Relaxed crystal structures

KNbS2 (P63/mmc), relaxed in PBE:
{"group": "P6_3/mmc", "cell": {"a": 3.475, "c": 15.594}, "sites": [["K", "2a", 0, 0, 0], ["Nb", "2b", 0, 0, 0.25], ["S", "4f", "1/3", "2/3", 0.1516]]}

K2Ni3S4 (Fddd), relaxed in PBE:
{"group": "Fddd", "origin": 2, "cell": {"a": 5.772, "b": 10.13, "c": 26.718}, "sites": [["Ni", "8a", 0.125, 0.125, 0.125], ["Ni", "16g", 0.375, 0.375, 0.1243], ["K", "16g", 0.625, 0.125, 0.2027], ["S", "32h", 0.1294, 0.2911, 0.179]]}

K2Pd3S4 (Fddd), relaxed in PBE:
{"group": "Fddd", "origin": 2, "cell": {"a": 6.179, "b": 10.868, "c": 26.22}, "sites": [["Pd", "8a", 0.125, 0.125, 0.125], ["Pd", "16g", 0.375, 0.375, 0.1241], ["K", "16g", 0.625, 0.125, 0.2027], ["S", "32h", 0.1307, 0.2908, 0.1837]]}

K2PtS2 (Immm), relaxed in PBE:
{"group": "Immm", "cell": {"a": 9.564, "b": 7.147, "c": 3.652}, "sites": [["Pt", "2a", 0, 0, 0], ["K", "4f", 0.3061, 0, 0.5], ["S", "4h", 0, 0.2147, 0.5]]}

KPt2S3 (R-3m), relaxed in PBE:
{"group": "R-3m", "cell": {"a": 7.177, "c": 19.448}, "sites": [["Pt", "3a", 0, 0, 0], ["Pt", "9e", 0.5, 0, 0], ["K", "6c", 0, 0, 0.1932], ["S", "18h", 0.1707, 0.8293, 0.0594]]}

KIrS2 (R-3m), relaxed in PBE:
{"group": "R-3m", "cell": {"a": 3.74, "c": 20.148}, "sites": [["Ir", "3a", 0, 0, 0], ["K", "3b", 0, 0, 0.5], ["S", "6c", 0, 0, 0.2787]]}

KRhS2 (R-3m), relaxed in PBE:
{"group": "R-3m", "cell": {"a": 3.718, "c": 20.37}, "sites": [["Rh", "3a", 0, 0, 0], ["K", "3b", 0, 0, 0.5], ["S", "6c", 0, 0, 0.2781]]}

Ir2S3 (Pbcn), no spin, relaxed in PBE:
{"group": "Pbcn", "cell": {"a": 8.53, "b": 6.06, "c": 6.19}, "sites": [["Ir", "8d", 0.1082, 0.2508, 0.0295], ["S", "8d", 0.15, 0.3906, 0.3908], ["S", "4c", 0, 0.9559, 0.25]]}

K4TiS4 (P-421c), no spin, relaxed in PBE:
{"group": "P-42_1c", "cell": {"a": 8.557, "c": 7.58}, "sites": [["Ti", "2a", 0, 0, 0], ["S", "8e", 0.077, 0.2099, 0.1665], ["K", "8e", 0.4145, 0.2027, 0.9631]]}

KCoS2 (R-3m), relaxed in PBE:
{"group": "R-3m", "cell": {"a": 3.534, "c": 20.607}, "sites": [["Co", "3a", 0, 0, 0], ["K", "3b", 0, 0, 0.5], ["S", "6c", 0, 0, 0.2802]]}
